Relaxed surfaces of Ga4As3P (P-43m)

Miller indices refer to the conventional cell with roughly a = 5.7 Å. A slab's termination, or an adsorbate's site, needn't be the most stable one. Unless it was free, the lattice is the bulk crystal's, which may come from another functional.

A (100) slab with As2Ga2 beyond the crystal's formula (8 As, 10 Ga and 2 P atoms), relaxed in r2SCAN+rVV10:
20
Lattice="5.5926 0 0 0 5.5926 0 0 0 27.9694" pbc="T T F"
Ga 4.16 4.157 8.119
As 2.597 0.218 8.27
As 0.221 2.594 8.27
Ga 4.24 1.363 9.796
Ga 1.367 4.235 9.797
As 2.804 2.799 11.179
P 0.001 5.59 11.204
Ga 1.381 1.376 12.557
Ga 4.221 4.215 12.568
As 2.798 0 13.985
As 0.008 2.796 13.985
Ga 4.221 1.377 15.402
Ga 1.381 4.217 15.412
P 0.001 0.002 16.765
As 2.804 2.794 16.79
Ga 1.367 1.357 18.172
Ga 4.24 4.229 18.174
As 0.221 2.998 19.7
As 2.597 5.375 19.699
Ga 4.16 1.435 19.85

A (100) slab with As4Ga2 beyond the crystal's formula (16 As, 18 Ga and 4 P atoms), relaxed in r2SCAN+rVV10:
38
Lattice="7.9091 0 0 0 7.9091 0 0 0 27.9694" pbc="T T F"
Ga 2.004 0.001 8.039
As 1.946 5.635 8.244
As 1.962 2.275 8.259
As 5.939 1.203 8.479
As 5.942 6.712 8.474
Ga 3.912 5.965 9.749
Ga 0.037 1.836 9.815
Ga 3.918 1.935 9.778
Ga 0.034 6.075 9.819
P 4.005 3.963 11.06
As 7.854 3.952 11.089
P 0.073 0.004 11.336
As 3.891 7.891 11.266
Ga 2.03 3.957 12.441
Ga 5.872 3.959 12.525
Ga 5.948 7.901 12.566
Ga 1.972 7.899 12.707
As 2.041 2.041 13.985
As 5.862 1.989 13.962
As 1.989 5.862 14.008
As 5.916 5.916 13.985
Ga 7.899 1.972 15.263
Ga 3.959 5.872 15.444
Ga 7.901 5.948 15.404
Ga 3.957 2.03 15.529
P 0.004 0.073 16.634
As 7.891 3.891 16.703
P 3.963 4.005 16.91
As 3.952 7.854 16.88
Ga 1.836 0.037 18.154
Ga 6.075 0.034 18.15
Ga 1.935 3.918 18.192
Ga 5.965 3.912 18.221
As 1.203 5.939 19.49
As 6.712 5.942 19.495
As 5.635 1.946 19.725
As 2.275 1.962 19.71
Ga 0.001 2.004 19.93

A (100) slab with As4Ga2 beyond the crystal's formula (16 As, 18 Ga and 4 P atoms, net moment 2 μB), relaxed in r2SCAN+rVV10:
38
Lattice="7.9091 0 0 0 7.9091 0 0 0 27.9694" pbc="T T F"
Ga 1.999 0.025 8.035
As 1.932 5.65 8.226
As 1.961 2.291 8.263
As 5.94 1.253 8.383
As 5.922 6.761 8.603
Ga 0.004 1.834 9.793
Ga 3.948 1.931 9.755
Ga 3.852 5.955 9.777
Ga 0.064 6.068 9.842
As 7.85 3.942 11.093
P 3.998 3.952 11.066
P 0.069 0.014 11.332
As 3.888 7.904 11.262
Ga 2.024 3.95 12.443
Ga 5.87 3.961 12.528
Ga 5.945 7.898 12.568
Ga 1.967 7.893 12.707
As 2.035 2.035 13.985
As 5.857 1.988 13.963
As 1.988 5.857 14.007
As 5.916 5.916 13.985
Ga 7.893 1.967 15.262
Ga 3.961 5.87 15.442
Ga 7.898 5.945 15.401
Ga 3.95 2.024 15.526
P 0.014 0.069 16.638
As 7.904 3.888 16.707
P 3.952 3.998 16.903
As 3.942 7.85 16.876
Ga 6.068 0.064 18.128
Ga 1.834 0.004 18.177
Ga 1.931 3.948 18.214
Ga 5.955 3.852 18.192
As 6.761 5.922 19.366
As 1.253 5.94 19.586
As 5.65 1.932 19.743
As 2.291 1.961 19.706
Ga 0.025 1.999 19.934

A (100) slab with As6Ga6 beyond the crystal's formula (18 As, 22 Ga and 4 P atoms), relaxed in r2SCAN+rVV10:
44
Lattice="7.9091 0 0 0 7.9091 0 0 0 30.7178" pbc="T T F"
Ga 2.064 4.049 7.73
As 2.567 0.09 8.44
Ga 4.65 4.048 8.527
Ga 4.947 0.092 9.116
As 2.108 2.153 9.739
As 5.968 2.178 9.669
As 2.108 5.94 9.744
As 5.967 5.916 9.675
Ga 0.077 1.996 11.11
Ga 0.077 6.1 11.115
Ga 4.028 2.164 11.266
Ga 4.027 5.929 11.272
P 0.065 0.095 12.524
As 0.098 4.047 12.485
As 4.047 0.094 12.568
P 4.057 4.043 12.678
Ga 2.009 0.095 13.901
Ga 6.065 0.095 13.925
Ga 2.066 4.044 13.958
Ga 6.043 4.044 13.962
As 2.05 6.047 15.348
As 2.046 2.046 15.359
As 6.047 2.05 15.369
As 6.043 6.043 15.359
Ga 0.095 2.009 16.816
Ga 4.044 2.066 16.76
Ga 4.044 6.043 16.756
Ga 0.095 6.065 16.792
P 4.043 4.057 18.04
As 0.094 4.047 18.149
P 0.095 0.065 18.194
As 4.047 0.098 18.233
Ga 5.929 4.027 19.445
Ga 2.164 4.028 19.452
Ga 1.996 0.077 19.607
Ga 6.1 0.077 19.603
As 2.153 2.108 20.979
As 5.94 2.108 20.974
As 2.178 5.968 21.049
As 5.916 5.967 21.043
Ga 0.092 4.947 21.602
Ga 4.048 4.65 22.191
As 0.09 2.567 22.277
Ga 4.049 2.064 22.988

A (100) slab with AsGa2P beyond the crystal's formula (7 As, 10 Ga and 3 P atoms), relaxed in r2SCAN+rVV10:
20
Lattice="5.5926 0 0 0 5.5926 0 0 0 27.8735" pbc="T T F"
Ga 4.222 1.372 8.074
As 2.608 2.984 8.138
P 0.168 5.424 8.314
Ga 1.404 1.393 9.699
Ga 4.199 4.188 9.699
As 0.005 2.793 11.144
As 2.8 5.587 11.144
Ga 4.224 1.368 12.562
Ga 1.367 4.225 12.565
P 5.591 0 13.937
As 2.796 2.796 13.937
Ga 1.367 1.367 15.309
Ga 4.224 4.225 15.311
As 2.8 0.006 16.729
As 0.005 2.8 16.73
Ga 4.199 1.404 18.175
Ga 1.404 4.2 18.175
P 0.168 0.169 19.56
As 2.608 2.609 19.736
Ga 4.222 4.221 19.8

A (100) slab with As6Ga10 beyond the crystal's formula (12 As, 18 Ga and 2 P atoms), relaxed in r2SCAN+rVV10:
32
Lattice="5.5926 0 0 0 11.1852 0 0 0 27.8735" pbc="T T F"
As 3.078 8.809 8.112
Ga 4.717 10.6 8.727
Ga 3.853 1.56 9.574
Ga 1.35 9.824 9.607
Ga 3.861 7.429 9.88
Ga 2.099 3.314 10.051
As 2.801 5.514 11.002
As 5.566 2.66 11.069
As 0.101 8.308 11.162
As 2.746 11.128 11.188
Ga 4.28 4.188 12.495
Ga 1.34 1.295 12.615
Ga 1.376 6.81 12.567
Ga 4.224 9.728 12.555
As 2.796 2.792 13.937
P 0 5.487 13.937
As 2.796 8.262 13.937
P 0 11.088 13.937
Ga 4.253 1.295 15.259
Ga 4.216 6.81 15.306
Ga 1.368 9.728 15.319
Ga 1.312 4.188 15.378
As 5.491 8.308 16.712
As 2.847 11.128 16.686
As 0.026 2.66 16.805
As 2.791 5.514 16.871
Ga 3.493 3.314 17.823
Ga 1.732 7.429 17.994
Ga 1.74 1.56 18.299
Ga 4.243 9.824 18.266
Ga 0.876 10.6 19.147
As 2.514 8.809 19.761

A (100) slab with As6Ga2 beyond the crystal's formula (18 As, 18 Ga and 4 P atoms), relaxed in r2SCAN+rVV10:
40
Lattice="7.9091 0 0 0 7.9091 0 0 0 30.7178" pbc="T T F"
As 5.092 7.854 9.256
Ga 2.46 7.857 9.351
As 1.948 2.212 9.607
As 1.941 5.595 9.602
As 5.924 5.745 9.743
As 5.919 2.049 9.758
Ga 0.061 1.836 11.139
Ga 0.058 5.977 11.136
Ga 3.808 2.026 11.211
Ga 3.81 5.79 11.196
As 7.857 3.907 12.501
P 3.935 3.914 12.633
As 3.879 7.858 12.569
P 7.884 7.861 12.566
Ga 1.934 3.913 13.936
Ga 5.918 7.856 13.899
Ga 5.901 3.912 13.954
Ga 1.895 7.857 13.954
As 5.885 1.912 15.342
As 1.931 1.931 15.359
As 1.912 5.885 15.375
As 5.903 5.903 15.359
Ga 3.913 1.934 16.782
Ga 7.857 1.895 16.763
Ga 3.912 5.901 16.763
Ga 7.856 5.918 16.819
P 3.914 3.935 18.084
As 7.858 3.879 18.149
As 3.907 7.857 18.217
P 7.861 7.884 18.152
Ga 2.026 3.808 19.507
Ga 5.79 3.81 19.522
Ga 1.836 0.061 19.579
Ga 5.977 0.058 19.582
As 2.049 5.919 20.96
As 5.745 5.924 20.974
As 2.212 1.948 21.111
As 5.595 1.941 21.116
Ga 7.857 2.46 21.366
As 7.854 5.092 21.461

A (100) slab with As3Ga2P beyond the crystal's formula (12 As, 14 Ga and 4 P atoms), relaxed in r2SCAN+rVV10:
30
Lattice="5.5926 0 0 0 11.1852 0 0 0 25.1252" pbc="T T F"
As 0.553 8.892 6.936
As 2.347 10.637 6.945
Ga 4.283 9.813 8.354
Ga 1.711 0.928 8.732
Ga 1.084 7.406 8.745
As 2.91 2.873 9.504
P 0.025 5.605 9.718
P 5.494 0.016 9.883
As 2.964 8.391 9.896
Ga 1.418 4.14 10.981
Ga 4.164 1.523 11.12
Ga 4.27 6.813 11.196
Ga 1.385 9.831 11.191
As 2.796 0.09 12.563
As 0 2.881 12.563
As 2.796 5.461 12.563
As 0 8.361 12.563
Ga 1.322 6.813 13.93
Ga 4.208 9.831 13.934
Ga 1.428 1.523 14.005
Ga 4.175 4.14 14.144
P 0.099 0.016 15.242
As 2.628 8.391 15.229
P 5.568 5.605 15.407
As 2.682 2.873 15.621
Ga 3.882 0.928 16.393
Ga 4.509 7.406 16.381
Ga 1.309 9.813 16.771
As 5.04 8.892 18.19
As 3.245 10.637 18.18

A (100) slab with As6Ga2 beyond the crystal's formula (18 As, 18 Ga and 4 P atoms), relaxed in r2SCAN+rVV10:
40
Lattice="5.5926 0 0 0 11.1852 0 0 0 30.7178" pbc="T T F"
As 2.087 9.641 8.493
Ga 3.633 7.74 9.112
As 4.941 2.006 9.523
As 2.762 5.523 9.47
As 0.267 8.533 9.867
As 3.068 0.198 10.099
Ga 4.145 4.014 10.928
Ga 1.425 6.727 11.13
Ga 1.104 1.335 11.183
Ga 4.374 9.816 11.42
P 5.549 5.394 12.431
As 2.692 2.756 12.484
As 2.811 8.261 12.534
P 0.078 11.126 12.786
Ga 4.168 1.36 13.937
Ga 1.347 4.162 13.91
Ga 4.237 6.799 13.864
Ga 1.431 9.66 14.02
As 0 2.764 15.359
As 2.796 5.5 15.359
As 0 8.191 15.359
As 2.796 11.123 15.359
Ga 4.162 9.66 16.698
Ga 1.425 1.36 16.78
Ga 4.246 4.162 16.808
Ga 1.356 6.799 16.854
P 5.515 11.126 17.932
As 2.901 2.756 18.234
As 2.782 8.261 18.184
P 0.044 5.394 18.287
Ga 1.219 9.816 19.298
Ga 4.489 1.335 19.535
Ga 4.168 6.727 19.587
Ga 1.447 4.014 19.789
As 2.525 0.198 20.619
As 5.326 8.533 20.851
As 0.651 2.006 21.195
As 2.831 5.523 21.248
Ga 1.96 7.74 21.606
As 3.505 9.641 22.225

A (100) slab with AsGa6P beyond the crystal's formula (10 As, 18 Ga and 4 P atoms), relaxed in r2SCAN+rVV10:
32
Lattice="5.5926 0 0 0 11.1852 0 0 0 27.9694" pbc="T T F"
As 5.32 7.99 8.235
Ga 3.671 6.188 8.811
Ga 4.594 4.066 9.675
Ga 1.428 6.917 9.714
Ga 4.54 9.426 9.97
Ga 0.69 2.202 10.136
P 5.569 0.085 11.089
As 2.824 2.928 11.085
P 0.06 5.655 11.242
As 2.703 8.482 11.199
Ga 4.145 1.43 12.505
Ga 1.402 4.291 12.602
Ga 4.225 7.053 12.551
Ga 1.363 9.958 12.566
As 2.796 0.102 13.985
As 0 2.809 13.985
As 2.796 5.685 13.985
As 0 8.511 13.985
Ga 4.191 4.291 15.368
Ga 1.368 7.053 15.419
Ga 4.229 9.958 15.403
Ga 1.447 1.43 15.464
P 5.532 5.655 16.727
As 2.89 8.482 16.771
P 0.023 0.085 16.881
As 2.769 2.928 16.885
Ga 4.902 2.202 17.833
Ga 1.052 9.426 17.999
Ga 0.999 4.066 18.295
Ga 4.164 6.917 18.256
Ga 1.921 6.188 19.159
As 0.273 7.99 19.735

A (100) slab with As8Ga12 beyond the crystal's formula (14 As, 20 Ga and 2 P atoms), relaxed in r2SCAN+rVV10:
36
Lattice="7.9091 0 0 0 7.9091 0 0 0 27.8735" pbc="T T F"
As 7.869 4.428 8.042
As 3.994 7.435 8.042
Ga 3.963 5.088 8.737
Ga 7.9 6.776 8.737
Ga 1.806 4.044 9.615
Ga 2.148 7.82 9.615
Ga 6.087 4.047 9.693
Ga 5.777 7.816 9.693
As 1.977 1.977 10.927
As 5.932 1.977 11.016
As 1.977 5.932 11.214
As 5.932 5.932 11.306
Ga 0.041 1.905 12.444
Ga 3.914 2.049 12.444
Ga 3.916 5.903 12.682
Ga 0.039 5.961 12.682
P 0.045 0.045 13.937
As 3.878 0.077 13.937
As 0.077 3.878 13.937
P 3.91 3.91 13.937
Ga 5.961 0.039 15.192
Ga 5.903 3.916 15.192
Ga 1.905 0.041 15.429
Ga 2.049 3.914 15.429
As 5.932 5.932 16.568
As 5.932 1.977 16.66
As 1.977 1.977 16.946
As 1.977 5.932 16.858
Ga 7.816 5.777 18.18
Ga 4.047 6.087 18.18
Ga 4.044 1.806 18.259
Ga 7.82 2.148 18.259
Ga 5.088 3.963 19.136
Ga 6.776 7.9 19.136
As 7.435 3.994 19.831
As 4.428 7.869 19.831

A (100) slab (18 As, 24 Ga and 6 P atoms), relaxed in r2SCAN+rVV10 with the first 24 atoms held:
48
Lattice="5.5926 0 0 0 11.1852 0 0 0 30.7178" pbc="T T F"
Ga 1.374 1.374 12.563
Ga 4.218 4.218 12.563
Ga 1.374 6.967 12.563
Ga 4.218 9.811 12.563
P 0 0 13.937
As 2.796 2.796 13.937
P 0 5.593 13.937
As 2.796 8.389 13.937
Ga 4.218 1.374 15.311
Ga 1.374 4.218 15.311
Ga 4.218 6.967 15.311
Ga 1.374 9.811 15.311
As 2.796 0 16.733
As 0 2.796 16.733
As 2.796 5.593 16.733
As 0 8.389 16.733
Ga 1.374 1.374 18.155
Ga 4.218 4.218 18.155
Ga 1.374 6.967 18.155
Ga 4.218 9.811 18.155
P 0 0 19.529
As 2.796 2.796 19.529
P 0 5.593 19.529
As 2.796 8.389 19.529
As 2.609 2.608 8.138
Ga 4.225 4.223 8.065
As 2.609 8.201 8.138
Ga 4.225 9.815 8.065
P 0.172 0.172 8.307
P 0.172 5.765 8.307
Ga 4.201 1.403 9.696
Ga 1.403 4.201 9.696
Ga 4.201 6.995 9.696
Ga 1.403 9.794 9.696
As 2.801 0.006 11.142
As 0.006 2.8 11.142
As 2.801 5.598 11.142
As 0.006 8.393 11.142
Ga 4.224 1.362 20.926
Ga 1.362 4.224 20.925
Ga 4.224 6.955 20.926
Ga 1.362 9.817 20.925
As 5.373 3.003 22.452
As 3.002 5.373 22.453
As 5.373 8.596 22.452
As 3.002 10.965 22.453
Ga 1.43 1.43 22.607
Ga 1.43 7.023 22.607

A (311) slab (21 As, 28 Ga and 7 P atoms), relaxed in r2SCAN+rVV10 with the first 24 atoms held:
56
Lattice="7.9091 0 0 3.9546 13.1158 0 0 0 24.5006" pbc="T T F"
P 3.955 5.962 10.342
As 7.909 5.962 10.342
As 5.932 12.52 10.342
As 9.886 12.52 10.342
Ga 7.909 8.367 10.728
Ga 1.943 1.799 10.786
Ga 5.966 1.799 10.786
Ga 3.955 8.306 10.757
As 3.955 2.385 12.029
P 7.909 2.385 12.029
As 5.932 8.943 12.029
As 9.886 8.943 12.029
Ga 7.909 4.728 12.443
Ga 3.955 4.79 12.414
Ga 5.966 11.337 12.472
Ga 9.852 11.337 12.472
As 1.977 5.366 13.715
As 5.932 5.366 13.715
As 3.955 11.923 13.715
P 7.909 11.923 13.715
Ga 3.955 1.151 14.129
Ga 7.909 1.213 14.1
Ga 5.898 7.76 14.158
Ga 9.92 7.76 14.158
As 6.649 6.488 6.799
As 9.177 6.506 6.794
As 7.072 12.998 6.778
P 4.667 13.054 6.903
Ga 3.829 1.942 7.772
Ga 8.04 1.968 7.787
Ga 6.088 8.58 7.787
Ga 9.728 8.602 7.773
As 5.928 2.926 8.535
As 3.953 9.5 8.537
As 1.99 3.163 8.687
P 7.908 9.696 8.705
Ga 5.942 5.46 9.009
Ga 1.979 5.591 9.042
Ga 4.009 12.003 8.982
Ga 7.858 12.063 9.001
P 3.965 8.415 15.344
As 1.962 1.791 15.388
As 5.954 1.859 15.384
As 7.884 8.382 15.384
Ga 3.941 10.79 15.93
Ga 7.935 10.769 15.895
Ga 2.024 4.172 15.974
Ga 5.965 4.304 15.962
Ga 3.264 6.829 16.932
Ga 2.736 0.171 17.038
Ga 5.225 0.205 17.007
Ga 8.693 6.751 16.99
P 7.942 4.621 17.2
As 5.923 11.072 17.311
As 9.907 11.097 17.347
As 4.02 4.633 17.383

A (311) slab (21 As, 28 Ga and 7 P atoms), relaxed in r2SCAN+rVV10 with the first 20 atoms held:
56
Lattice="7.9091 0 0 3.9546 13.1158 0 0 0 25.7436" pbc="T T F"
As 3.955 4.769 11.585
P 7.909 4.769 11.585
As 5.932 11.327 11.585
As 9.886 11.327 11.585
Ga 2.011 0.606 12.029
Ga 5.898 0.606 12.029
Ga 7.909 7.113 12
Ga 3.955 7.175 11.971
P 3.955 1.192 13.272
As 7.909 1.192 13.272
As 5.932 7.75 13.272
As 9.886 7.75 13.272
Ga 3.955 3.536 13.686
Ga 7.909 3.597 13.657
Ga 5.898 10.145 13.715
Ga 9.92 10.145 13.715
As 1.977 4.173 14.958
As 5.932 4.173 14.958
P 3.955 10.731 14.958
As 7.909 10.731 14.958
Ga 5.888 10.547 7.877
As 5.265 5.548 8.017
As 3.704 11.65 7.972
As 2.742 5.397 8.061
P 7.98 11.624 8.11
Ga 5.753 7.998 8.504
Ga 3.895 0.626 8.999
Ga 7.894 0.674 8.993
Ga 10.043 7.455 9.105
As 1.953 1.821 9.848
As 5.892 1.82 9.81
As 7.877 8.241 9.844
P 3.992 8.479 10.029
Ga 1.991 4.337 10.244
Ga 5.918 4.424 10.179
Ga 7.947 10.674 10.275
Ga 3.914 10.794 10.286
Ga 11.815 13.032 15.338
Ga 7.967 13.111 15.295
Ga 9.838 6.59 15.415
Ga 5.933 6.694 15.457
As 1.985 0.767 16.514
As 3.852 7.341 16.732
P 7.952 7.314 16.675
As 5.931 0.248 16.782
Ga 3.856 9.837 17.138
Ga 5.952 2.882 17.242
Ga 2.011 3.221 17.229
Ga 7.994 9.734 17.174
Ga 5.993 12.095 17.994
Ga 4.72 5.606 18.205
Ga 7.193 5.659 18.174
As 9.874 11.148 18.214
P 3.987 3.464 18.455
As 7.95 3.45 18.621
As 5.919 9.916 18.643
